Relaxed surfaces of ZnCu2Ti3Ga6 (Cmmm)

Miller indices refer to the conventional cell with roughly a = 16.5 Å, b = 5.5 Å, c = 3.8 Å. A slab's termination, or an adsorbate's site, needn't be the most stable one. Unless it was free, the lattice is the bulk crystal's, which may come from another functional.

A (021) slab (8 Cu, 24 Ga, 12 Ti and 4 Zn atoms), relaxed in RPBE:
48
Lattice="9.548 0 0 4.774 8.4719 0 0 0 21.5956" pbc="T T F"
Zn 3.131 0 7.088
Ga 10.31 1.425 7.125
Ga 5.59 1.454 7.147
Ga 5.536 7.047 7.125
Ga 10.364 7.018 7.147
Cu 7.929 2.835 7.337
Ga 5.567 4.193 7.254
Ga 10.341 4.279 7.254
Cu 12.703 5.636 7.337
Ti 7.934 0 7.571
Ti 3.157 2.804 7.567
Ti 7.931 5.668 7.567
Ti 4.719 0 9.599
Ga 7.063 1.479 9.621
Ti 9.48 2.8 9.574
Ti 4.706 5.672 9.574
Ga 11.837 6.993 9.621
Zn 0.031 0 9.68
Ga 2.37 1.417 9.688
Cu 4.784 2.846 9.676
Ga 7.099 4.23 9.686
Ga 11.873 4.242 9.686
Cu 9.558 5.625 9.676
Ga 7.144 7.054 9.688
Zn 6.413 0 11.916
Ga 4.074 1.417 11.907
Cu 1.659 2.846 11.92
Ga 4.119 4.242 11.909
Ga 8.893 4.23 11.909
Cu 6.433 5.625 11.92
Ga 8.848 7.054 11.907
Ti 1.725 0 11.997
Ga 8.929 1.479 11.975
Ti 6.512 2.8 12.022
Ti 11.286 5.672 12.022
Ga 4.155 6.993 11.975
Ti 8.058 0 14.024
Ti 3.286 2.804 14.029
Ti 8.06 5.668 14.029
Cu 8.063 2.835 14.258
Ga 10.425 4.193 14.342
Ga 5.651 4.279 14.342
Cu 3.289 5.636 14.258
Ga 0.854 1.454 14.449
Ga 5.628 7.018 14.449
Zn 3.312 0 14.508
Ga 5.682 1.425 14.471
Ga 10.456 7.047 14.471

A (021) slab with H added as an adsorbate (8 Cu, 24 Ga, 1 H, 12 Ti and 4 Zn atoms), relaxed in RPBE with the first 24 atoms held:
49
Lattice="9.548 0 0 4.774 8.4719 0 0 0 21.5956" pbc="T T F"
Zn 3.131 0 5.838
Ga 10.31 1.425 5.875
Ga 5.59 1.454 5.897
Ga 5.536 7.047 5.875
Ga 10.364 7.018 5.897
Ga 5.567 4.193 6.004
Ga 10.341 4.279 6.004
Cu 7.929 2.835 6.087
Cu 12.703 5.636 6.087
Ti 7.934 0 6.321
Ti 3.157 2.804 6.317
Ti 7.931 5.668 6.317
Ti 4.719 0 8.349
Ti 9.48 2.8 8.324
Ti 4.706 5.672 8.324
Zn 0.031 0 8.43
Ga 2.37 1.417 8.438
Ga 7.063 1.479 8.371
Cu 4.784 2.846 8.426
Ga 7.099 4.23 8.436
Ga 11.873 4.242 8.436
Cu 9.558 5.625 8.426
Ga 11.837 6.993 8.371
Ga 7.144 7.054 8.438
Zn 6.416 0.005 10.678
Ga 4.062 1.42 10.656
Ga 8.908 1.478 10.719
Cu 1.653 2.848 10.678
Ga 4.114 4.249 10.656
Ga 8.89 4.233 10.663
Cu 6.44 5.627 10.656
Ti 11.273 5.673 10.747
Ga 4.14 6.981 10.717
Ga 8.835 7.062 10.654
Ti 1.697 0.001 10.752
Ti 6.496 2.812 10.759
Ti 3.304 2.832 12.775
Ti 8.062 5.675 12.783
Ti 12.872 8.454 12.793
Cu 8.071 2.838 12.999
Ga 10.427 4.213 13.1
Ga 5.656 4.292 13.087
Cu 3.218 5.613 13.065
Ga 5.716 1.438 13.203
Ga 0.872 1.488 13.183
Ga 5.787 7.066 13.184
Ga 10.44 7.065 13.191
Zn 3.36 0.058 13.286
H 3.953 6.979 13.865

A (021) slab with H added as an adsorbate (8 Cu, 24 Ga, 1 H, 12 Ti and 4 Zn atoms), relaxed in RPBE with the first 24 atoms held:
49
Lattice="9.548 0 0 4.774 8.4719 0 0 0 21.5956" pbc="T T F"
Zn 3.131 0 5.838
Ga 10.31 1.425 5.875
Ga 5.59 1.454 5.897
Ga 5.536 7.047 5.875
Ga 10.364 7.018 5.897
Ga 5.567 4.193 6.004
Ga 10.341 4.279 6.004
Cu 7.929 2.835 6.087
Cu 12.703 5.636 6.087
Ti 7.934 0 6.321
Ti 3.157 2.804 6.317
Ti 7.931 5.668 6.317
Ti 4.719 0 8.349
Ti 9.48 2.8 8.324
Ti 4.706 5.672 8.324
Zn 0.031 0 8.43
Ga 2.37 1.417 8.438
Ga 7.063 1.479 8.371
Cu 4.784 2.846 8.426
Ga 7.099 4.23 8.436
Ga 11.873 4.242 8.436
Cu 9.558 5.625 8.426
Ga 11.837 6.993 8.371
Ga 7.144 7.054 8.438
Zn 6.413 0 10.673
Ga 4.059 1.421 10.659
Ga 8.915 1.473 10.72
Cu 1.653 2.841 10.674
Ga 4.107 4.249 10.658
Ga 8.88 4.226 10.653
Cu 6.44 5.624 10.657
Ga 4.154 6.977 10.732
Ga 8.848 7.058 10.654
Ti 6.49 8.463 10.739
Ti 6.484 2.799 10.777
Ti 11.274 5.674 10.752
Ti 3.331 2.826 12.805
Ti 8.067 5.674 12.775
Ti 12.85 8.446 12.774
Cu 8.112 2.8 13.017
Ga 5.818 4.238 13.111
Ga 10.421 4.185 13.068
Cu 3.214 5.66 13.071
Zn 3.318 0.001 13.238
Ga 5.702 1.388 13.207
Ga 0.875 1.455 13.174
Ga 5.638 7.018 13.196
Ga 10.457 7.039 13.222
H 3.995 4.309 13.841

A (021) slab with H added as an adsorbate (8 Cu, 24 Ga, 1 H, 12 Ti and 4 Zn atoms), relaxed in RPBE with the first 24 atoms held:
49
Lattice="9.548 0 0 4.774 8.4719 0 0 0 21.5956" pbc="T T F"
Zn 3.131 0 5.838
Ga 10.31 1.425 5.875
Ga 5.59 1.454 5.897
Ga 5.536 7.047 5.875
Ga 10.364 7.018 5.897
Ga 5.567 4.193 6.004
Ga 10.341 4.279 6.004
Cu 7.929 2.835 6.087
Cu 12.703 5.636 6.087
Ti 7.934 0 6.321
Ti 3.157 2.804 6.317
Ti 7.931 5.668 6.317
Ti 4.719 0 8.349
Ti 9.48 2.8 8.324
Ti 4.706 5.672 8.324
Zn 0.031 0 8.43
Ga 2.37 1.417 8.438
Ga 7.063 1.479 8.371
Cu 4.784 2.846 8.426
Ga 7.099 4.23 8.436
Ga 11.873 4.242 8.436
Cu 9.558 5.625 8.426
Ga 11.837 6.993 8.371
Ga 7.144 7.054 8.438
Ga 4.058 1.421 10.646
Ga 8.921 1.485 10.715
Cu 1.647 2.848 10.67
Ga 4.112 4.241 10.66
Ga 8.865 4.241 10.667
Cu 6.43 5.606 10.668
Ga 4.133 6.993 10.709
Ga 8.835 7.065 10.658
Ti 6.483 8.461 10.739
Zn 11.179 8.468 10.655
Ti 6.495 2.782 10.767
Ti 11.262 5.661 10.768
Ti 8.06 0.019 12.764
Ti 3.292 2.807 12.778
Ti 8.094 5.713 12.812
Cu 8.046 2.862 13.007
Cu 3.355 5.596 13.018
Ga 10.424 4.172 13.078
Ga 5.688 4.272 13.094
Zn 3.191 0.109 13.228
Ga 5.663 1.401 13.193
Ga 10.363 1.471 13.206
Ga 5.6 7.008 13.157
Ga 10.665 6.99 13.205
H 8.879 7.077 13.912

A (601) slab (8 Cu, 24 Ga, 12 Ti and 4 Zn atoms), relaxed in RPBE:
48
Lattice="5.6468 0 0 2.8234 14.3231 0 0 0 21.6036" pbc="T T F"
Ga 1.423 0.752 7.13
Ga 4.223 0.752 7.13
Zn 5.647 3.099 7.112
Ga 1.468 5.615 7.211
Ga 4.179 5.615 7.211
Ga 4.261 10.338 7.201
Ga 7.033 10.338 7.201
Cu 5.647 12.701 7.309
Cu 2.823 7.963 7.366
Ti 2.823 3.16 7.56
Ti 5.647 7.937 7.603
Ti 2.823 12.707 7.57
Ti 5.647 4.707 9.54
Ti 2.823 9.491 9.604
Ga 4.29 11.848 9.63
Ga 7.004 11.848 9.63
Ti 5.647 14.257 9.592
Zn 5.647 0.03 9.677
Ga 1.418 2.366 9.679
Ga 4.229 2.366 9.679
Cu 2.823 4.817 9.673
Ga 1.431 7.093 9.71
Ga 4.216 7.093 9.71
Cu 5.647 9.531 9.706
Cu 2.823 1.688 11.897
Ga 1.393 4.126 11.894
Ga 4.254 4.126 11.894
Cu 5.647 6.402 11.931
Ga 4.242 8.853 11.924
Ga 7.052 8.853 11.924
Zn 2.823 11.189 11.926
Ti 5.647 1.728 12
Ti 5.647 11.286 12.012
Ga 4.29 13.694 11.973
Ga 7.004 13.694 11.973
Ti 2.823 6.512 12.064
Ti 2.823 3.283 14.001
Ti 5.647 8.059 14.044
Ti 2.823 12.835 14.033
Cu 5.647 3.256 14.238
Cu 5.647 12.842 14.295
Ga 1.437 0.881 14.403
Ga 4.209 0.881 14.403
Ga 1.355 5.604 14.392
Ga 4.291 5.604 14.392
Zn 2.823 8.12 14.492
Ga 4.247 10.467 14.474
Ga 7.047 10.467 14.474

A (601) slab with H added as an adsorbate (16 Cu, 48 Ga, 1 H, 24 Ti and 8 Zn atoms), relaxed in RPBE with the first 48 atoms held:
97
Lattice="11.2936 0 0 2.8234 14.3231 0 0 0 21.6036" pbc="T T F"
Ga 1.423 0.752 5.88
Ga 4.223 0.752 5.88
Ga 7.07 0.752 5.88
Ga 9.87 0.752 5.88
Zn 5.647 3.099 5.862
Zn 11.294 3.099 5.862
Ga 1.468 5.615 5.961
Ga 4.179 5.615 5.961
Ga 7.115 5.615 5.961
Ga 9.826 5.615 5.961
Ga 4.261 10.338 5.951
Ga 7.033 10.338 5.951
Ga 9.908 10.338 5.951
Ga 12.68 10.338 5.951
Cu 2.823 7.963 6.116
Cu 8.47 7.963 6.116
Cu 5.647 12.701 6.059
Cu 11.294 12.701 6.059
Ti 2.823 3.16 6.31
Ti 8.47 3.16 6.31
Ti 2.823 12.707 6.32
Ti 8.47 12.707 6.32
Ti 5.647 7.937 6.353
Ti 11.294 7.937 6.353
Ti 5.647 4.707 8.29
Ti 11.294 4.707 8.29
Ti 5.647 14.257 8.342
Ti 11.294 14.257 8.342
Zn 5.647 0.03 8.427
Zn 11.294 0.03 8.427
Ga 1.418 2.366 8.429
Ga 4.229 2.366 8.429
Ga 7.065 2.366 8.429
Ga 9.876 2.366 8.429
Cu 2.823 4.817 8.423
Cu 8.47 4.817 8.423
Ti 2.823 9.491 8.354
Ti 8.47 9.491 8.354
Ga 4.29 11.848 8.38
Ga 7.004 11.848 8.38
Ga 9.937 11.848 8.38
Ga 12.65 11.848 8.38
Ga 1.431 7.093 8.46
Ga 4.216 7.093 8.46
Ga 7.078 7.093 8.46
Ga 9.863 7.093 8.46
Cu 5.647 9.531 8.456
Cu 11.294 9.531 8.456
Cu 2.826 1.694 10.639
Cu 8.463 1.679 10.649
Ga 1.394 4.13 10.641
Ga 4.259 4.116 10.647
Ga 7.045 4.118 10.642
Ga 9.909 4.125 10.641
Ti 11.299 1.727 10.745
Cu 5.651 6.392 10.677
Cu 11.295 6.405 10.68
Ga 4.246 8.851 10.673
Ga 7.056 8.85 10.668
Ga 9.892 8.855 10.675
Ga 12.705 8.854 10.676
Zn 2.833 11.188 10.684
Zn 8.475 11.195 10.69
Ti 5.652 11.279 10.75
Ga 4.299 13.695 10.73
Ga 6.993 13.688 10.719
Ga 9.937 13.677 10.726
Ga 12.653 13.693 10.729
Ti 5.652 1.706 10.762
Ti 2.828 6.509 10.813
Ti 8.476 6.506 10.814
Ti 11.308 11.28 10.759
Ti 8.485 3.294 12.747
Ti 2.808 3.295 12.756
Ti 5.652 8.056 12.789
Ti 11.297 8.076 12.798
Ti 2.838 12.841 12.787
Ti 8.443 12.877 12.807
Cu 5.681 3.308 13.006
Cu 11.292 3.259 12.978
Ga 7.129 0.887 13.138
Ga 4.241 1.052 13.146
Ga 1.351 5.623 13.138
Ga 4.296 5.606 13.136
Ga 7.012 5.616 13.141
Ga 9.946 5.616 13.141
Cu 5.614 12.77 13.105
Cu 11.285 12.846 13.051
Ga 1.44 0.882 13.151
Ga 9.874 0.892 13.152
Zn 2.824 8.124 13.246
Zn 8.482 8.117 13.244
Ga 7.059 10.439 13.195
Ga 4.249 10.459 13.237
Ga 9.887 10.487 13.216
Ga 12.7 10.478 13.222
H 6.973 13.536 13.871

A (601) slab with H added as an adsorbate (16 Cu, 48 Ga, 1 H, 24 Ti and 8 Zn atoms), relaxed in RPBE with the first 48 atoms held:
97
Lattice="11.2936 0 0 2.8234 14.3231 0 0 0 21.6036" pbc="T T F"
Ga 1.423 0.752 5.88
Ga 4.223 0.752 5.88
Ga 7.07 0.752 5.88
Ga 9.87 0.752 5.88
Zn 5.647 3.099 5.862
Zn 11.294 3.099 5.862
Ga 1.468 5.615 5.961
Ga 4.179 5.615 5.961
Ga 7.115 5.615 5.961
Ga 9.826 5.615 5.961
Ga 4.261 10.338 5.951
Ga 7.033 10.338 5.951
Ga 9.908 10.338 5.951
Ga 12.68 10.338 5.951
Cu 2.823 7.963 6.116
Cu 8.47 7.963 6.116
Cu 5.647 12.701 6.059
Cu 11.294 12.701 6.059
Ti 2.823 3.16 6.31
Ti 8.47 3.16 6.31
Ti 2.823 12.707 6.32
Ti 8.47 12.707 6.32
Ti 5.647 7.937 6.353
Ti 11.294 7.937 6.353
Ti 5.647 4.707 8.29
Ti 11.294 4.707 8.29
Ti 5.647 14.257 8.342
Ti 11.294 14.257 8.342
Zn 5.647 0.03 8.427
Zn 11.294 0.03 8.427
Ga 1.418 2.366 8.429
Ga 4.229 2.366 8.429
Ga 7.065 2.366 8.429
Ga 9.876 2.366 8.429
Cu 2.823 4.817 8.423
Cu 8.47 4.817 8.423
Ti 2.823 9.491 8.354
Ti 8.47 9.491 8.354
Ga 4.29 11.848 8.38
Ga 7.004 11.848 8.38
Ga 9.937 11.848 8.38
Ga 12.65 11.848 8.38
Ga 1.431 7.093 8.46
Ga 4.216 7.093 8.46
Ga 7.078 7.093 8.46
Ga 9.863 7.093 8.46
Cu 5.647 9.531 8.456
Cu 11.294 9.531 8.456
Ga 1.378 4.117 10.646
Ga 4.252 4.109 10.648
Ga 7.042 4.125 10.647
Ga 9.909 4.128 10.648
Cu 2.831 1.683 10.65
Ti 5.658 1.724 10.747
Cu 8.48 1.685 10.652
Ti 11.297 1.72 10.736
Cu 5.641 6.395 10.68
Cu 11.292 6.408 10.677
Ga 4.248 8.844 10.672
Ga 12.707 8.845 10.682
Ga 7.061 8.855 10.674
Ga 9.896 8.855 10.675
Zn 2.826 11.18 10.681
Zn 8.475 11.192 10.684
Ga 4.292 13.687 10.709
Ga 7.006 13.693 10.723
Ga 9.942 13.694 10.723
Ga 12.651 13.692 10.722
Ti 2.826 6.487 10.822
Ti 8.473 6.511 10.808
Ti 5.652 11.282 10.761
Ti 11.298 11.284 10.759
Ti 2.801 3.337 12.776
Ti 8.487 3.292 12.753
Ti 5.66 8.074 12.792
Ti 11.295 8.071 12.81
Ti 2.83 12.84 12.775
Ti 8.475 12.852 12.786
Cu 11.26 3.192 13.04
Cu 5.641 3.266 12.988
Cu 5.656 12.85 13.048
Ga 1.457 0.866 13.12
Ga 4.202 0.91 13.139
Ga 7.094 0.892 13.149
Ga 4.323 5.626 13.135
Ga 7.016 5.615 13.138
Ga 9.943 5.61 13.141
Cu 11.297 12.852 13.056
Ga 9.86 0.874 13.165
Ga 1.394 5.784 13.16
Zn 8.477 8.124 13.237
Ga 4.258 10.489 13.221
Ga 7.058 10.477 13.22
Ga 9.894 10.485 13.224
Ga 12.697 10.484 13.223
Zn 2.859 8.171 13.269
H 1.322 3.946 13.844

A (601) slab with H added as an adsorbate (16 Cu, 48 Ga, 1 H, 24 Ti and 8 Zn atoms), relaxed in RPBE with the first 48 atoms held:
97
Lattice="11.2936 0 0 2.8234 14.3231 0 0 0 21.6036" pbc="T T F"
Ga 1.423 0.752 5.88
Ga 4.223 0.752 5.88
Ga 7.07 0.752 5.88
Ga 9.87 0.752 5.88
Zn 5.647 3.099 5.862
Zn 11.294 3.099 5.862
Ga 1.468 5.615 5.961
Ga 4.179 5.615 5.961
Ga 7.115 5.615 5.961
Ga 9.826 5.615 5.961
Ga 4.261 10.338 5.951
Ga 7.033 10.338 5.951
Ga 9.908 10.338 5.951
Ga 12.68 10.338 5.951
Cu 2.823 7.963 6.116
Cu 8.47 7.963 6.116
Cu 5.647 12.701 6.059
Cu 11.294 12.701 6.059
Ti 2.823 3.16 6.31
Ti 8.47 3.16 6.31
Ti 2.823 12.707 6.32
Ti 8.47 12.707 6.32
Ti 5.647 7.937 6.353
Ti 11.294 7.937 6.353
Ti 5.647 4.707 8.29
Ti 11.294 4.707 8.29
Ti 5.647 14.257 8.342
Ti 11.294 14.257 8.342
Zn 5.647 0.03 8.427
Zn 11.294 0.03 8.427
Ga 1.418 2.366 8.429
Ga 4.229 2.366 8.429
Ga 7.065 2.366 8.429
Ga 9.876 2.366 8.429
Cu 2.823 4.817 8.423
Cu 8.47 4.817 8.423
Ti 2.823 9.491 8.354
Ti 8.47 9.491 8.354
Ga 4.29 11.848 8.38
Ga 7.004 11.848 8.38
Ga 9.937 11.848 8.38
Ga 12.65 11.848 8.38
Ga 1.431 7.093 8.46
Ga 4.216 7.093 8.46
Ga 7.078 7.093 8.46
Ga 9.863 7.093 8.46
Cu 5.647 9.531 8.456
Cu 11.294 9.531 8.456
Cu 8.469 1.683 10.642
Ga 1.393 4.122 10.643
Ga 4.258 4.128 10.643
Ga 7.038 4.123 10.635
Ga 9.904 4.122 10.64
Cu 2.822 1.684 10.65
Ti 5.648 1.725 10.747
Ti 11.291 1.725 10.748
Cu 5.635 6.409 10.684
Cu 11.285 6.397 10.681
Ga 4.258 8.839 10.684
Ga 7.071 8.849 10.684
Ga 9.894 8.847 10.668
Ga 12.704 8.852 10.678
Zn 2.823 11.18 10.684
Zn 8.471 11.192 10.673
Ga 4.289 13.691 10.721
Ga 7.002 13.689 10.727
Ga 9.94 13.696 10.719
Ga 12.65 13.688 10.717
Ti 2.815 6.504 10.808
Ti 8.466 6.499 10.805
Ti 5.644 11.273 10.766
Ti 11.287 11.28 10.772
Ti 8.471 3.284 12.741
Ti 2.829 3.299 12.752
Ti 5.69 8.099 12.835
Ti 11.3 8.064 12.799
Ti 2.819 12.847 12.78
Ti 8.487 12.852 12.786
Cu 5.643 3.259 12.99
Cu 11.3 3.251 12.998
Ga 1.435 0.901 13.148
Ga 7.09 0.893 13.144
Ga 9.853 0.886 13.148
Ga 1.361 5.613 13.143
Ga 4.304 5.628 13.138
Ga 6.996 5.588 13.122
Cu 11.299 12.844 13.05
Cu 5.611 12.923 13.069
Ga 4.212 0.896 13.158
Ga 9.958 5.573 13.156
Zn 8.585 8.001 13.236
Zn 2.837 8.126 13.236
Ga 4.209 10.486 13.21
Ga 9.869 10.456 13.211
Ga 12.685 10.476 13.225
Ga 6.991 10.679 13.216
H 7.078 8.874 13.917
